Relaxed structures: P42/mnm SnO2(100) on F-43m ZnSe(110)

3 cells of SnO2(100) on 2 of ZnSe(110), with [01-1] along [001]; the film is strained by +1.7% and −3.0% in the plane and +1.1% along its normal. The learned potential PET-MAD placed the film on the substrate, for up to three pairs of terminations. DFT then relaxed up to 6 Å on each side of the interface, with the rest of the substrate held and the rest of the film rigid, and the same atoms of each slab alone.

The interface (48 O, 20 Se, 24 Sn and 20 Zn atoms), relaxed in r2SCAN+rVV10:
112
Lattice="0 5.6447 0 -7.9828 0 0 0 0 51.84" pbc="T T F"
Se -3.995 4.357 6.608
Se -0.003 4.357 6.608
Zn -5.992 3.236 7.24
Zn -2 3.236 7.24
Zn -3.991 5.633 8.677
Zn 0.001 5.633 8.677
Se -5.988 1.408 8.778
Se -1.996 1.408 8.778
Se -3.991 4.252 10.732
Se 0 4.252 10.732
Zn -5.986 2.833 10.776
Zn -1.994 2.833 10.776
Zn -3.991 0 12.746
Zn 0 0 12.746
Se -5.987 1.411 12.746
Se -1.996 1.411 12.746
Zn -5.987 2.822 14.742
Zn -1.996 2.822 14.742
Se -3.991 4.234 14.742
Se 0 4.234 14.742
Zn -3.991 0 16.737
Zn 0 0 16.737
Se -5.987 1.411 16.737
Se -1.996 1.411 16.737
Zn -5.987 2.822 18.733
Zn -1.996 2.822 18.733
Se -3.991 4.234 18.733
Se 0 4.234 18.733
Zn -0.075 0.07 20.689
Se -5.969 1.343 20.661
Se -2.036 1.495 20.797
Zn -3.933 5.6 20.76
Zn -6.049 2.87 22.502
Se -0.012 4.259 22.643
Se -4.043 4.243 22.813
Zn -1.97 2.845 22.94
Zn -4.216 0.499 24.404
Se -1.819 0.957 24.547
Se -6.226 1.848 24.659
Zn -7.514 5.506 24.658
O -6.761 4.733 26.33
O -4.183 0.796 26.38
O -1.534 3.186 26.57
Sn -2.332 1.385 27.178
Sn -7.693 3.201 27.311
Sn -5.025 5.037 27.478
O -0.39 1.359 28.084
O -5.737 3.244 28.145
O -3.077 5.205 28.217
O -3.126 2.363 28.81
O -5.792 0.507 28.921
O -0.369 4.248 28.928
Sn -2.299 4.081 29.689
Sn -7.683 0.367 29.756
Sn -4.969 2.219 29.754
O -1.545 0.158 30.633
O -6.859 2.066 30.617
O -4.191 3.93 30.607
O -4.192 1.104 31.248
O -1.532 2.972 31.218
O -6.856 4.884 31.256
Sn -2.329 1.291 32.13
Sn -7.651 3.172 32.13
Sn -4.99 5.054 32.13
O -0.48 1.493 33.052
O -5.802 3.375 33.052
O -3.141 5.256 33.052
O -5.8 0.553 33.612
O -3.139 2.435 33.612
O -0.478 4.316 33.612
Sn -7.65 0.351 34.533
Sn -4.989 2.233 34.533
Sn -2.328 4.114 34.533
O -1.516 0.15 35.454
O -6.838 2.031 35.454
O -4.177 3.913 35.454
O -4.178 1.09 36.015
O -1.518 2.971 36.015
O -6.84 4.853 36.015
Sn -2.329 1.291 36.936
Sn -7.651 3.172 36.936
Sn -4.99 5.054 36.936
O -0.48 1.493 37.858
O -5.802 3.375 37.858
O -3.141 5.256 37.858
O -5.8 0.553 38.418
O -3.139 2.435 38.418
O -0.478 4.316 38.418
Sn -7.65 0.351 39.339
Sn -4.989 2.233 39.339
Sn -2.328 4.114 39.339
O -1.525 0.156 40.24
O -6.847 2.037 40.24
O -4.186 3.919 40.24
O -4.188 1.099 40.838
O -1.527 2.98 40.838
O -6.849 4.862 40.838
Sn -2.324 1.286 41.736
Sn -7.646 3.167 41.736
Sn -4.985 5.049 41.736
O -0.439 1.443 42.606
O -5.761 3.324 42.606
O -3.1 5.206 42.606
O -5.719 0.447 43.314
O -3.058 2.329 43.314
O -0.397 4.21 43.314
Sn -7.682 0.4 44.169
Sn -5.021 2.282 44.169
Sn -2.36 4.163 44.169
O -6.701 1.837 45.184
O -4.04 3.718 45.184
O -1.379 5.6 45.184

The strained slab of P42/mnm SnO2(100) alone (48 O and 24 Sn atoms), relaxed in r2SCAN+rVV10:
72
Lattice="0 5.6447 0 -7.9828 0 0 0 0 32" pbc="T T F"
O -4.08 0.953 6.562
O -1.419 2.835 6.561
O -6.741 4.716 6.561
Sn -2.393 1.39 7.571
Sn -7.715 3.271 7.571
Sn -5.054 5.153 7.571
O -0.429 1.434 8.427
O -5.751 3.316 8.427
O -3.09 5.197 8.427
O -5.79 0.548 9.131
O -3.129 2.43 9.13
O -0.468 4.311 9.13
Sn -7.676 0.393 10.002
Sn -5.015 2.274 10.002
Sn -2.354 4.156 10.002
O -1.556 0.205 10.901
O -6.878 2.086 10.901
O -4.217 3.968 10.9
O -4.215 1.143 11.495
O -1.554 3.025 11.495
O -6.876 4.906 11.495
Sn -2.357 1.337 12.396
Sn -7.678 3.218 12.396
Sn -5.018 5.1 12.396
O -0.508 1.539 13.318
O -5.83 3.421 13.318
O -3.169 5.302 13.318
O -5.828 0.599 13.878
O -3.167 2.481 13.878
O -0.506 4.362 13.878
Sn -7.677 0.397 14.8
Sn -5.016 2.279 14.8
Sn -2.356 4.16 14.8
O -1.544 0.196 15.721
O -6.866 2.077 15.721
O -4.205 3.959 15.721
O -4.206 1.136 16.282
O -1.545 3.018 16.282
O -6.867 4.899 16.282
Sn -2.357 1.337 17.202
Sn -7.678 3.218 17.202
Sn -5.018 5.1 17.202
O -0.508 1.539 18.124
O -5.83 3.421 18.124
O -3.169 5.302 18.124
O -5.828 0.599 18.684
O -3.167 2.481 18.684
O -0.506 4.362 18.684
Sn -7.677 0.397 19.606
Sn -5.016 2.279 19.606
Sn -2.356 4.16 19.606
O -1.553 0.202 20.507
O -6.875 2.083 20.507
O -4.213 3.965 20.507
O -4.216 1.145 21.105
O -1.555 3.026 21.105
O -6.877 4.908 21.105
Sn -2.352 1.332 22.002
Sn -7.674 3.213 22.002
Sn -5.013 5.095 22.002
O -0.467 1.489 22.873
O -5.789 3.37 22.873
O -3.128 5.252 22.873
O -5.746 0.493 23.581
O -3.085 2.375 23.581
O -0.424 4.256 23.581
Sn -7.71 0.446 24.436
Sn -5.049 2.328 24.436
Sn -2.388 4.21 24.436
O -1.407 0.001 25.45
O -6.729 1.883 25.45
O -4.068 3.764 25.45
